Relaxed point defects in PbTa2N2Cl6 (C2/m)

Each is one defect in a periodic cell, named by the atoms that it adds and removes. Nearby atoms may have rearranged, and its site needn't be the most stable one. Unless it was free, the lattice is the bulk crystal's, which may come from another functional.

Cl in place of one Pb atom (Cl31N10Pb4Ta10, charge +1), loosely relaxed in r2SCAN+rVV10:
55
Lattice="7.7067 -5.94 -0.1173 -4.2876 -5.94 -7.8195 3.4191 7.92 -7.9368" pbc="T T T"
Ta 2.747 -2.014 -14.647
Cl 0.633 1.959 -14.517
Cl 5.231 -1.71 -14.247
Cl 5.529 -4.47 -13.308
Cl 2.724 -1.864 -12.213
Cl 2.847 2.068 -12.156
Pb 5.057 -0.25 -11.768
Pb 5.08 -7.918 -11.558
Cl 7.503 -1.836 -11.588
Cl -0.283 -3.968 -11.513
Cl -0.247 -0.326 -11.455
Cl 4.938 -2.066 -9.618
Cl 5.008 2.078 -9.637
Cl 4.965 -5.956 -9.542
Cl -2.699 -4.014 -9.412
Cl 2.107 -7.961 -9.254
Cl 2.099 -3.954 -9.239
Cl 1.994 0.105 -9.184
Ta 7.355 -1.963 -9.136
Ta 7.504 1.971 -9.122
Ta -0.159 -3.959 -8.989
Ta -0.304 0.032 -8.996
Cl 1.977 4.011 -9.022
N 7.092 0.028 -8.857
N 7.156 -3.945 -8.823
N 7.233 3.953 -8.839
N -0.414 -5.955 -8.729
N -0.499 -2.002 -8.712
N 7.184 -1.932 -7.115
N 7.32 1.962 -7.086
N -0.273 -7.928 -7.015
N -0.258 -3.958 -7
N -0.4 0.01 -6.992
Ta 6.753 0.018 -6.869
Ta 7.015 -3.927 -6.815
Cl 4.523 0.124 -6.833
Cl 4.758 3.983 -6.772
Ta -0.508 -5.943 -6.744
Ta -0.606 -1.967 -6.731
Cl 4.828 -7.971 -6.626
Cl 4.729 -3.97 -6.644
Cl 9.656 -0.149 -6.642
Cl 1.945 -5.966 -6.25
Cl 1.877 -1.919 -6.278
Cl 1.752 2.061 -6.221
Cl 7.056 -0.065 -4.501
Cl 7.023 -4.044 -4.313
Cl -0.56 -2.022 -4.192
Pb 1.768 -4.075 -4.042
Pb 1.687 -0.05 -3.975
Cl 4.116 -5.925 -3.655
Cl 4.083 -1.903 -3.721
Cl 1.645 -1.959 -1.669
Cl 6.374 -5.968 -1.28
Ta 4.111 -2.005 -1.22

Cl in place of one Pb atom (Cl31N10Pb4Ta10, charge +3), loosely relaxed in r2SCAN+rVV10:
55
Lattice="7.7067 -5.94 -0.1173 -4.2876 -5.94 -7.8195 3.4191 7.92 -7.9368" pbc="T T T"
Cl 5.299 -1.37 -14.616
Ta 2.28 -2.14 -14.437
Cl 1.081 0.859 -14.428
Cl 5.675 -4.283 -13.235
Cl 2.857 -1.83 -12.225
Cl 2.97 2.037 -12.142
Pb 5.324 -0.068 -11.655
Cl 7.494 -1.832 -11.623
Pb 4.905 -7.769 -11.472
Cl -0.333 -4.13 -11.456
Cl -0.274 -0.519 -11.416
Cl 4.956 -5.838 -9.554
Cl 4.988 -1.919 -9.613
Cl 2.245 -7.879 -9.505
Cl 5.078 2.281 -9.524
Cl -2.737 -4.143 -9.369
Cl 2.013 -3.878 -9.217
Cl 1.981 0.091 -9.188
Ta 7.415 -2.012 -9.13
Cl 1.999 4.006 -9.105
Ta -0.248 -3.929 -9.024
Ta -0.296 0.026 -9.028
Ta 7.468 1.926 -9.018
N 7.194 -3.942 -8.834
N 7.229 0.087 -8.823
N -0.264 -6.076 -8.67
N -0.533 -2.034 -8.696
N 7.343 4.397 -8.408
N 0.284 -8.668 -7.255
N 7.189 -1.925 -7.112
N -0.496 -4.044 -6.96
N -0.484 0.007 -6.996
N 7.104 2.035 -7.03
Ta 6.954 -3.954 -6.836
Cl 4.529 0.006 -6.825
Ta 6.762 -0.047 -6.808
Cl 4.726 -7.884 -6.651
Ta -0.335 -5.875 -6.705
Cl 4.675 -3.911 -6.711
Ta -0.718 -1.92 -6.727
Cl 4.335 3.684 -6.612
Cl 9.619 0.011 -6.472
Cl 1.991 -6.009 -6.384
Cl 1.769 -1.965 -6.309
Cl 1.682 2.037 -6.2
Cl 7.043 0.125 -4.47
Cl 6.915 -4.073 -4.331
Cl -0.662 -2.089 -4.212
Pb 1.668 -3.894 -4.098
Pb 1.478 0.137 -4.061
Cl 4.2 -1.86 -3.926
Cl 4.104 -5.771 -3.551
Cl 1.766 -2.015 -1.868
Ta 4.241 -1.862 -1.59
Cl 6.326 -5.813 -1.172

Cl in place of one Pb atom (Cl31N10Pb4Ta10, charge -1), loosely relaxed in r2SCAN+rVV10:
55
Lattice="7.7067 -5.94 -0.1173 -4.2876 -5.94 -7.8195 3.4191 7.92 -7.9368" pbc="T T T"
N 2.981 0.02 -14.939
Ta 2.835 -1.989 -14.674
Cl 0.487 2.067 -14.509
Cl 5.298 -1.768 -14.33
Cl 5.501 -4.6 -12.972
Cl 2.874 -1.945 -12.201
Cl 2.767 2.04 -12.153
Pb 5.175 -0.322 -11.909
Pb 5.129 -7.867 -11.583
Cl 7.562 -1.861 -11.622
Cl -0.286 -4.025 -11.489
Cl -0.074 -0.499 -11.419
Cl 5.001 -2.076 -9.661
Cl 5.041 -5.873 -9.631
Cl 4.989 2.08 -9.635
Cl -2.737 -3.931 -9.43
Cl 2.017 -7.846 -9.23
Cl 2.084 -3.963 -9.194
Ta 7.405 -1.954 -9.126
Cl 2.086 0.091 -9.142
Ta 7.472 1.982 -9.107
Ta -0.213 0.022 -9.002
Cl 2.033 4.096 -9.032
Ta -0.181 -3.947 -8.938
N 7.247 -3.946 -8.857
N 7.081 0.023 -8.899
N 7.245 3.959 -8.844
N -0.529 -5.916 -8.731
N -0.52 -1.981 -8.717
N 7.257 -1.933 -7.138
N 7.34 1.941 -7.106
N -0.314 -3.943 -6.968
N -0.344 0.019 -7
Ta 7.074 -3.935 -6.876
Ta 6.793 0.017 -6.924
Ta -0.639 -1.946 -6.757
Cl 4.552 0.085 -6.839
Cl 4.784 -7.863 -6.663
Ta -0.657 -5.927 -6.744
Cl 4.777 -3.966 -6.696
Cl 4.823 3.906 -6.668
Cl 9.702 -0.088 -6.544
Cl 1.856 -1.935 -6.262
Cl 1.838 -5.981 -6.245
Cl 1.811 2.063 -6.216
Cl 6.992 -0.17 -4.517
Cl 7.048 -4.026 -4.34
Cl -0.609 -1.983 -4.205
Pb 1.706 -4.104 -4.012
Pb 1.663 -0.039 -3.979
Cl 4.066 -5.873 -3.693
Cl 3.99 -1.949 -3.705
Cl 1.555 -1.991 -1.643
Cl 6.347 -5.985 -1.351
Ta 4.009 -1.96 -1.154

Cl in place of one Pb atom (Cl31N10Pb4Ta10, charge -3), relaxed in r2SCAN+rVV10:
55
Lattice="7.7067 -5.94 -0.1173 -4.2876 -5.94 -7.8195 3.4191 7.92 -7.9368" pbc="T T T"
Ta 2.814 -2.022 -14.741
Cl 0.447 1.959 -14.476
Cl 5.278 -1.91 -14.368
Cl 2.8 -1.914 -12.261
Cl 2.763 2 -12.176
Pb 5.175 -6.83 -11.952
Cl 5.309 -4.266 -11.975
Pb 5.138 -0.413 -11.993
Cl 7.547 -1.756 -11.659
Cl -0.192 -4.111 -11.486
Cl 0.132 -0.335 -11.328
Cl 4.996 1.994 -9.685
Cl 4.968 -1.979 -9.614
Cl -2.696 -3.889 -9.491
Cl 5.048 -6.071 -9.297
Cl 2.006 -7.87 -9.247
Cl 2.076 -4.021 -9.177
Ta 7.38 -2.046 -9.187
Ta 7.461 1.955 -9.184
Cl 1.989 3.797 -9.236
Ta -0.21 -3.968 -8.96
N 7.177 -0.01 -8.962
Cl 2.144 0.086 -8.955
N 7.183 -4.009 -8.854
Ta -0.172 -0.016 -8.919
N -0.575 -5.946 -8.747
N -0.432 -2.018 -8.675
N 7.254 -2.003 -7.202
N 7.36 1.962 -7.199
N -0.407 -7.933 -7.033
N -0.338 -4 -6.97
Ta 7.045 -0.008 -6.976
Ta 7.063 -3.95 -6.852
N -0.316 -0.016 -6.928
Cl 4.724 0.082 -6.877
Ta -0.693 -5.97 -6.77
Cl 9.514 -0.132 -6.794
Cl 4.76 -3.961 -6.688
Ta -0.571 -2.002 -6.711
Cl 4.793 3.879 -6.723
Cl 4.836 -7.958 -6.617
Cl 1.817 -6.005 -6.261
Cl 1.884 -2.024 -6.241
Cl 1.793 2.086 -6.174
Cl 6.817 -0.172 -4.526
Cl 6.99 -4.06 -4.348
Cl -0.581 -2.054 -4.188
Pb 1.686 -4.037 -4.003
Pb 1.696 0.31 -3.91
Cl 4.05 -5.871 -3.761
Cl 3.974 -1.986 -3.715
Cl 1.532 -2.005 -1.658
Cl 6.342 -5.947 -1.447
Ta 4 -1.984 -1.189
N 3.777 -3.967 -0.979

Cl in place of one Pb atom (Cl31N10Pb4Ta10, charge -2, atomic moments summing to 0.8 μB), loosely relaxed in r2SCAN+rVV10:
55
Lattice="7.7067 -5.94 -0.1173 -4.2876 -5.94 -7.8195 3.4191 7.92 -7.9368" pbc="T T T"
N 3.008 0.003 -14.951
Ta 2.802 -2.003 -14.7
Cl 0.452 1.993 -14.482
Cl 5.276 -1.911 -14.337
Cl 5.21 -4.436 -12.223
Cl 2.811 -1.853 -12.224
Cl 2.758 2.012 -12.17
Pb 5.194 -0.354 -11.993
Pb 5.089 -7.278 -11.806
Cl 7.595 -1.803 -11.657
Cl -0.195 -4.099 -11.501
Cl -0.004 -0.381 -11.399
Cl 5.04 -2.076 -9.698
Cl 4.988 2.011 -9.66
Cl -2.704 -3.891 -9.507
Cl 5.046 -5.943 -9.427
Cl 2.014 -7.879 -9.219
Cl 2.075 -3.994 -9.181
Ta 7.457 -2.004 -9.169
Cl 2.065 3.954 -9.158
Cl 2.153 0.052 -9.074
Ta 7.449 1.976 -9.149
Ta -0.207 -3.959 -8.968
Ta -0.145 -0.004 -8.964
N 7.265 -3.98 -8.875
N 7.15 -0.001 -8.923
N 7.202 3.955 -8.872
N -0.564 -5.936 -8.745
N -0.463 -1.996 -8.711
N 7.32 -1.978 -7.182
N 7.311 1.955 -7.149
N -0.347 -3.973 -6.985
N -0.301 0 -6.977
Ta 6.943 -0.002 -6.951
Ta 7.099 -3.942 -6.879
Cl 4.659 0.041 -6.873
Ta -0.685 -5.948 -6.76
Cl 4.813 -7.889 -6.66
Cl 4.801 -3.942 -6.718
Ta -0.597 -1.978 -6.742
Cl 4.785 3.913 -6.692
Cl 9.519 -0.01 -6.566
Cl 1.817 -5.976 -6.258
Cl 1.87 -2.006 -6.253
Cl 1.84 2.059 -6.199
Cl 6.806 -0.31 -4.496
Cl 7.038 -4.058 -4.367
Cl -0.597 -2.008 -4.214
Pb 1.666 -4.018 -3.992
Pb 1.72 0.22 -3.93
Cl 4.055 -5.866 -3.724
Cl 3.973 -2.018 -3.701
Cl 1.538 -1.996 -1.648
Cl 6.329 -5.964 -1.394
Ta 4.004 -1.975 -1.168

N in place of one Cl atom (Cl29N11Pb5Ta10, charge -2), loosely relaxed in r2SCAN+rVV10:
55
Lattice="7.7067 -5.94 -0.1173 -4.2876 -5.94 -7.8195 3.4191 7.92 -7.9368" pbc="T T T"
N 2.863 0.001 -14.901
Ta 2.757 -1.986 -14.686
Cl 5.32 -1.714 -14.394
N 0.571 1.983 -14.342
Pb 6.579 -3.946 -13.094
Cl 2.903 -1.965 -12.209
Cl 2.723 1.967 -12.077
Pb 5.098 -0.076 -11.949
Pb 5.078 -7.808 -11.839
Cl 7.623 -1.586 -11.66
Cl -0.361 -4.051 -11.454
Cl -0.069 -0.377 -11.515
Cl 5.068 -5.902 -9.696
Cl 5.071 -1.997 -9.69
Cl 5.061 1.953 -9.655
Cl -2.863 -3.823 -9.41
Cl 1.901 -7.751 -9.203
Cl 2.046 3.835 -9.206
Cl 1.955 -4.091 -9.114
Ta 7.449 -1.983 -9.119
Cl 2.075 -0.001 -9.131
Ta 7.547 2.011 -9.099
Ta -0.231 -0.033 -8.961
Ta -0.329 -4.038 -8.886
N 7.228 -3.969 -8.889
N 7.252 0.031 -8.873
N 7.182 3.96 -8.842
N -0.784 -5.938 -8.74
N -0.514 -2.006 -8.711
N 7.324 -1.975 -7.156
N 7.488 1.981 -7.1
N -0.374 0.006 -7.004
N -0.538 -3.975 -6.937
Ta 7.07 -3.957 -6.904
Ta 7.094 0.026 -6.901
Cl 4.753 -7.756 -6.666
Cl 4.769 -3.946 -6.728
Ta -0.668 -1.998 -6.747
Cl 4.808 0.072 -6.742
Cl 4.772 3.728 -6.663
Ta -1.081 -5.947 -6.606
Cl 9.636 -0.242 -6.54
Cl 1.804 -2.016 -6.27
Cl 1.795 1.946 -6.205
Cl 1.825 -5.947 -6.141
Cl 7.013 -3.891 -4.353
Cl 7.123 -0.092 -4.415
Cl -0.616 -1.952 -4.203
Pb 1.75 -4.023 -4.089
Cl 4.146 -5.809 -3.678
Cl 3.878 -1.903 -3.686
Pb 1.579 0.033 -3.632
Cl 1.423 -2.094 -1.586
Cl 6.433 -5.91 -1.338
Ta 3.896 -1.906 -1.086

N in place of one Cl atom (Cl29N11Pb5Ta10, charge -1, atomic moments summing to 0.6 μB), loosely relaxed in r2SCAN+rVV10:
55
Lattice="7.7067 -5.94 -0.1173 -4.2876 -5.94 -7.8195 3.4191 7.92 -7.9368" pbc="T T T"
N 2.873 0.013 -14.879
Ta 2.737 -2.01 -14.673
Cl 5.311 -1.737 -14.37
N 0.619 1.984 -14.367
Pb 6.541 -3.939 -13.029
Cl 2.886 -1.953 -12.196
Cl 2.717 1.964 -12.074
Pb 5.071 -0.092 -11.899
Pb 5.072 -7.811 -11.832
Cl 7.638 -1.608 -11.672
Cl -0.31 -4.043 -11.452
Cl -0.061 -0.351 -11.526
Cl 5.071 -5.883 -9.721
Cl 5.091 -2.01 -9.701
Cl 5.035 1.941 -9.624
Cl -2.826 -3.898 -9.456
Cl 1.918 -7.795 -9.191
Cl 2.064 3.851 -9.201
Cl 1.964 -4.037 -9.1
Ta 7.471 -1.979 -9.11
Cl 2.066 -0.03 -9.125
Ta 7.527 2.003 -9.097
Ta -0.234 -0.027 -8.967
Ta -0.313 -4.019 -8.917
N 7.237 -3.97 -8.883
N 7.256 0.028 -8.86
N 7.159 3.961 -8.822
N -0.678 -5.938 -8.721
N -0.546 -2.001 -8.706
N 7.341 -1.977 -7.145
N 7.46 1.981 -7.086
N -0.388 0.003 -6.997
N -0.547 -3.978 -6.926
Ta 7.049 -3.953 -6.901
Ta 7.083 0.016 -6.882
Cl 4.707 -7.765 -6.695
Cl 4.758 -3.934 -6.744
Ta -0.715 -1.972 -6.748
Cl 4.8 0.043 -6.738
Cl 4.751 3.749 -6.663
Ta -0.915 -5.945 -6.641
Cl 9.644 -0.21 -6.521
Cl 1.779 -5.926 -6.151
Cl 1.776 -2.018 -6.242
Cl 1.809 1.935 -6.215
Cl 7.016 -3.921 -4.364
Cl 7.114 -0.11 -4.405
Cl -0.661 -1.911 -4.209
Pb 1.7 -4.014 -4.004
Pb 1.606 0.03 -3.87
Cl 4.096 -5.791 -3.672
Cl 3.911 -1.947 -3.673
Cl 1.453 -2.027 -1.605
Cl 6.403 -5.893 -1.345
Ta 3.918 -1.925 -1.107

N in place of one Ta atom (Cl30N11Pb5Ta9, charge +2), loosely relaxed in r2SCAN+rVV10:
55
Lattice="7.7067 -5.94 -0.1173 -4.2876 -5.94 -7.8195 3.4191 7.92 -7.9368" pbc="T T T"
N 2.647 0.094 -15.097
Ta 2.817 -2.015 -14.69
Cl 0.848 1.909 -14.5
Cl 5.208 -1.673 -14.176
Cl 2.73 -2.033 -12.194
Pb 5.111 -7.713 -11.935
Pb 5.008 -3.76 -11.812
Cl 2.834 1.682 -11.84
Cl 7.556 -2.183 -11.651
Pb 5.57 0.181 -11.729
Cl -0.134 -0.113 -11.469
Cl 5.329 2.188 -9.788
Cl 5.01 -5.778 -9.655
Cl 5.092 -1.889 -9.616
Cl -2.834 -3.877 -9.421
Ta 7.728 1.995 -9.155
Cl 1.977 -7.47 -9.058
Ta 7.636 -1.954 -9.109
Cl 2.1 -0.109 -9.059
Cl 2.194 3.958 -9.127
Cl 1.886 -3.931 -9.031
Ta -0.17 0.067 -9.014
N 7.319 -3.934 -8.856
N 7.361 0.044 -8.89
Ta -0.4 -3.934 -8.836
N -0.637 -1.954 -8.725
N -0.778 -6.061 -8.527
N -1.188 -6.673 -7.454
N 7.44 -1.926 -7.142
N 7.406 2.033 -7.14
N -0.368 0.06 -6.984
Ta 7.11 -3.884 -6.861
N -0.52 -3.848 -6.931
Ta 7.108 0.04 -6.902
Cl 4.842 -3.794 -6.757
Ta -0.852 -1.814 -6.802
Cl 4.842 0.103 -6.779
Cl 4.815 3.853 -6.806
Cl 4.591 -7.728 -6.708
Cl 9.611 0.075 -6.311
Cl 1.873 1.972 -6.143
Cl 2.277 -5.719 -5.962
Cl 1.657 -2.016 -6.025
Pb 0.439 -4.355 -5.106
Cl 7.077 -0.045 -4.371
Cl 7.042 -3.83 -4.329
Cl -0.856 -2.342 -4.131
Cl 4.229 -2.176 -3.843
Pb 1.472 0.148 -3.812
Cl 4.565 -6.155 -3.644
Cl 3.989 1.382 -3.471
Cl 1.663 -2.108 -1.864
Ta 4.085 -2.1 -1.563
Cl 6.605 -5.944 -1.174
N 4.109 -3.897 -0.904

N in place of one Ta atom (Cl30N11Pb5Ta9, charge +4), loosely relaxed in r2SCAN+rVV10:
55
Lattice="7.7067 -5.94 -0.1173 -4.2876 -5.94 -7.8195 3.4191 7.92 -7.9368" pbc="T T T"
Ta 2.816 -2.135 -14.669
Cl 5.223 -1.816 -14.286
N 2.987 0.279 -14.296
Cl 2.746 -2.212 -12.2
Pb 5.124 0.255 -12.06
Cl 2.495 1.893 -11.865
Pb 5.089 -3.778 -11.803
Cl 7.427 -1.905 -11.708
Cl -0.117 -0.327 -11.541
Cl 5.076 -5.949 -9.713
Cl 5.053 -1.96 -9.626
Cl 5.041 2.019 -9.601
Cl 2.089 -7.793 -9.404
Cl -2.697 -4.115 -9.437
Ta 7.553 -1.96 -9.226
Cl 2.11 -0.124 -9.177
Ta 7.559 1.919 -9.244
Cl 2.13 4.064 -9.239
Ta -0.161 0.03 -9.105
N 7.35 -3.978 -8.98
Cl 1.946 -4.103 -8.919
Ta -0.328 -4.031 -8.901
N 7.311 0.039 -8.917
N -0.453 -2.143 -8.659
N -0.321 -6.331 -8.338
N -0.401 -6.951 -7.295
N 7.362 -1.967 -7.233
N 7.248 1.99 -7.175
N -0.395 0.041 -7.088
Ta 7.052 -3.901 -6.957
N -0.897 -4.012 -6.878
Cl 4.798 -3.941 -6.902
Ta 7.042 -0.038 -6.898
Cl 4.634 -7.659 -6.794
Cl 4.848 4.162 -6.841
Ta -0.783 -1.777 -6.71
Cl 4.783 -0.037 -6.747
Cl 9.553 0.06 -6.402
Cl 1.88 1.99 -6.288
Cl 1.612 -2.099 -6.173
Cl 1.833 -5.572 -5.882
Cl -1.826 -4.865 -5.949
Cl 7.015 -3.943 -4.458
Cl 7.077 -0.073 -4.415
Pb 9.408 -1.789 -4.273
Cl -0.924 -1.892 -4.242
Cl 4.06 -2.54 -4.056
Pb 1.451 0.127 -4.147
Pb 1.109 -3.96 -3.77
Cl 4.149 -5.934 -3.673
Cl 4.119 1.091 -3.366
Ta 4.149 -2.183 -1.83
Cl 1.751 -1.745 -1.761
Cl 6.414 -5.912 -1.3
N 3.967 -3.788 -0.903

N in place of one Ta atom (Cl30N11Pb5Ta9, charge -2), loosely relaxed in r2SCAN+rVV10:
55
Lattice="7.7067 -5.94 -0.1173 -4.2876 -5.94 -7.8195 3.4191 7.92 -7.9368" pbc="T T T"
Ta 2.821 -1.83 -14.795
Cl 0.676 1.739 -14.659
Cl 5.274 -1.887 -14.266
Cl 2.854 -2.121 -12.236
Cl 2.783 1.391 -11.958
Pb 5.14 -3.903 -11.94
Pb 5.227 0.121 -11.921
Cl 7.577 -2.144 -11.662
Pb -2.492 -2.073 -11.574
Cl -0.246 -0.098 -11.471
Cl -0.303 -3.898 -11.369
Cl 5.12 2.053 -9.661
Cl 4.975 -5.851 -9.578
Cl 5.072 -1.976 -9.615
Cl -2.744 -4.004 -9.353
Cl 2.12 -7.828 -9.216
Ta 7.544 2.02 -9.174
Cl 2.148 3.951 -9.188
Cl 2.008 -4.05 -9.056
Ta 7.565 -1.962 -9.111
Cl 2.055 -0.113 -9.073
N 7.25 -3.952 -8.863
Ta -0.224 -0.013 -8.932
N 7.326 0.027 -8.923
Ta -0.274 -4.002 -8.702
N -0.593 -1.98 -8.69
N -0.606 -6.053 -8.429
N 7.413 -1.937 -7.152
N 7.325 2.037 -7.197
N -0.684 -7.835 -7.139
N -0.89 -6.466 -7.1
N -0.388 0.052 -6.965
Ta 7.088 -3.896 -6.892
Ta 7.143 0.094 -6.934
N -0.306 -3.845 -6.827
Cl 4.849 0.046 -6.755
Cl 4.817 3.889 -6.757
Cl 4.687 -7.942 -6.705
Cl 4.801 -3.82 -6.663
Ta -0.749 -1.92 -6.711
Cl 9.605 0.069 -6.389
Cl 2.075 -6.19 -6.234
Cl 1.847 2.007 -6.194
Cl 1.815 -1.842 -6.139
Pb 0.794 -4.407 -4.743
Cl 7.15 0.093 -4.395
Cl 7.059 -3.846 -4.32
Cl -0.811 -1.77 -4.201
Pb 1.55 -0.095 -3.911
Cl 4.166 -5.928 -3.701
Cl 4.21 -1.406 -3.722
Cl 1.683 -2.169 -1.966
Ta 4.106 -1.951 -1.403
Cl 6.443 -5.929 -1.329
N 4.002 -3.875 -0.989

N in place of one Ta atom (Cl30N11Pb5Ta9, charge -4), loosely relaxed in r2SCAN+rVV10:
55
Lattice="7.7067 -5.94 -0.1173 -4.2876 -5.94 -7.8195 3.4191 7.92 -7.9368" pbc="T T T"
Ta 2.856 -1.749 -14.801
Cl 5.314 -1.683 -14.392
Cl 0.069 2.01 -14.17
Pb 5.867 -3.889 -12.673
Cl 2.94 -2.03 -12.288
Pb 5.086 0.053 -11.889
Cl 2.719 1.474 -11.923
Cl 7.589 -1.823 -11.614
Pb 5.006 -7.917 -11.535
Cl -0.243 -0.281 -11.471
Cl -0.332 -4.029 -11.384
Cl 4.973 -5.881 -9.556
Cl 5.04 -1.927 -9.589
Cl 5.103 2.039 -9.621
Cl 2.13 -7.808 -9.313
Cl -2.724 -4.108 -9.306
Cl 2.051 3.871 -9.151
Cl 2.062 -3.951 -9.142
Ta 7.438 -1.964 -9.06
Cl 2.03 -0.079 -9.089
Ta 7.532 2.02 -9.125
N 7.207 -3.973 -8.873
Ta -0.265 -0.048 -8.922
N 7.347 0.036 -8.862
Ta -0.221 -4.073 -8.745
N -0.597 -2.007 -8.705
N -0.399 -6.034 -8.382
N -0.598 -7.766 -7.079
N -0.67 -6.453 -7.059
N 7.257 -1.963 -7.121
N 7.368 2.05 -7.138
N -0.39 0.026 -6.963
Ta 7.038 -3.928 -6.901
Ta 7.127 0.122 -6.89
N -0.233 -3.865 -6.85
Cl 4.82 3.954 -6.769
Cl 4.725 -7.992 -6.701
Cl 4.745 -3.903 -6.664
Ta -0.713 -1.97 -6.745
Cl 4.818 0.116 -6.72
Cl 9.561 -0.238 -6.438
Cl 2.198 -6.201 -6.211
Cl 1.847 -1.833 -6.209
Cl 1.787 2.035 -6.199
Pb 0.826 -4.441 -4.825
Cl 7.155 -0.013 -4.384
Cl 7.017 -3.934 -4.314
Cl -0.745 -1.784 -4.212
Pb 1.606 -0.051 -3.981
Cl 4.148 -1.643 -3.809
Cl 4.167 -5.991 -3.647
Cl 1.639 -1.942 -1.812
Ta 4.069 -1.986 -1.437
Cl 6.435 -5.932 -1.291
N 3.979 -3.88 -1.016

N in place of one Ta atom (Cl30N11Pb5Ta9, charge +1, atomic moments summing to 0.8 μB), loosely relaxed in r2SCAN+rVV10:
55
Lattice="7.7067 -5.94 -0.1173 -4.2876 -5.94 -7.8195 3.4191 7.92 -7.9368" pbc="T T T"
N 2.673 0.1 -15.064
Ta 2.797 -2.055 -14.683
Cl 0.879 1.939 -14.497
Cl 5.204 -1.748 -14.21
Cl 2.751 -2.092 -12.181
Pb 5.164 -7.8 -11.909
Pb 5.444 0.222 -11.894
Cl 2.854 1.487 -11.947
Pb 5.069 -3.8 -11.784
Cl 7.585 -2.184 -11.683
Cl -0.163 -0.098 -11.474
Cl -0.302 -4.391 -11.29
Cl 5.211 2.099 -9.708
Cl 5.005 -5.829 -9.636
Cl 5.102 -1.907 -9.641
Cl -2.796 -3.894 -9.343
Ta 7.619 -1.977 -9.15
Ta 7.634 1.982 -9.194
Cl 2.186 3.95 -9.204
Cl 1.999 -7.588 -9.107
Cl 2.085 -0.117 -9.065
Cl 1.943 -3.957 -9.001
Ta -0.183 0.019 -8.982
N 7.287 -3.941 -8.878
N 7.364 0.04 -8.914
Ta -0.344 -3.919 -8.729
N -0.601 -1.959 -8.682
N -0.724 -6.064 -8.48
N -1.137 -6.676 -7.429
N 7.458 -1.937 -7.175
N 7.36 2.018 -7.15
N -0.375 0.071 -6.983
Ta 7.101 -3.894 -6.887
Ta 7.133 0.009 -6.917
N -0.406 -3.819 -6.837
Cl 4.86 0.038 -6.76
Cl 4.792 3.879 -6.767
Cl 4.633 -7.789 -6.687
Cl 4.83 -3.811 -6.721
Ta -0.798 -1.838 -6.702
Cl 9.613 0.072 -6.343
Cl 2.101 -5.977 -6.196
Cl 1.869 1.983 -6.187
Cl 1.724 -1.851 -6.064
Pb 0.663 -4.283 -4.866
Cl 7.122 -0.054 -4.384
Cl 7.075 -3.796 -4.331
Cl -0.874 -1.987 -4.159
Cl 4.188 -2.079 -3.826
Pb 1.511 0.146 -3.809
Cl 4.34 -5.865 -3.676
Cl 1.645 -2.07 -1.826
Ta 4.073 -2.089 -1.53
Cl 6.516 -5.923 -1.26
N 4.026 -3.893 -0.898

N in place of one Ta atom (Cl30N11Pb5Ta9, charge +3, atomic moments summing to 0.8 μB), loosely relaxed in r2SCAN+rVV10:
55
Lattice="7.7067 -5.94 -0.1173 -4.2876 -5.94 -7.8195 3.4191 7.92 -7.9368" pbc="T T T"
Ta 2.858 -2.106 -14.691
Cl 5.25 -1.797 -14.285
N 2.993 0.274 -14.243
Cl 2.779 -2.212 -12.193
Pb 4.958 0.291 -11.996
Pb 5.154 -3.724 -11.82
Cl 7.51 -1.942 -11.677
Cl 2.611 1.736 -11.634
Cl -0.074 -0.299 -11.536
Cl 5.096 -5.892 -9.753
Cl -2.72 -4.018 -9.58
Cl 5.095 -1.955 -9.618
Cl 2.068 -7.749 -9.463
Cl 5.103 2.058 -9.535
Ta 7.587 1.934 -9.255
Ta 7.606 -1.968 -9.229
Cl 2.186 4.11 -9.185
Ta -0.114 0.011 -9.099
Cl 1.894 -4.083 -8.953
N 7.408 -3.97 -8.979
Cl 2.127 -0.262 -9.045
Ta -0.389 -4.008 -8.91
N 7.367 0.055 -8.926
N -0.48 -2.103 -8.723
N -0.35 -6.343 -8.281
N -0.404 -6.959 -7.24
N 7.391 -1.957 -7.23
N 7.299 2.015 -7.183
N -0.418 0.034 -7.094
N -0.973 -3.981 -6.98
Ta 7.076 -3.903 -6.968
Cl 4.571 -7.616 -6.868
Cl 4.817 -3.928 -6.923
Ta 7.096 -0.021 -6.919
Ta -0.856 -1.792 -6.756
Cl 4.877 4.157 -6.809
Cl 4.836 -0.014 -6.745
Cl 9.599 0.08 -6.411
Cl 1.9 1.967 -6.274
Cl 1.539 -2.133 -6.18
Cl -1.969 -4.899 -6.117
Cl 1.85 -5.583 -5.838
Cl 7.014 -3.899 -4.475
Cl 7.138 -0.014 -4.431
Cl -1.009 -1.881 -4.292
Pb 9.412 -1.764 -4.265
Pb 1.39 0.054 -4.17
Cl 3.987 -2.609 -4.062
Pb 0.927 -4.063 -3.767
Cl 4.169 -5.899 -3.654
Cl 4.102 0.706 -3.243
Ta 4.115 -2.123 -1.859
Cl 1.711 -1.724 -1.763
Cl 6.452 -5.846 -1.304
N 3.974 -3.72 -0.899
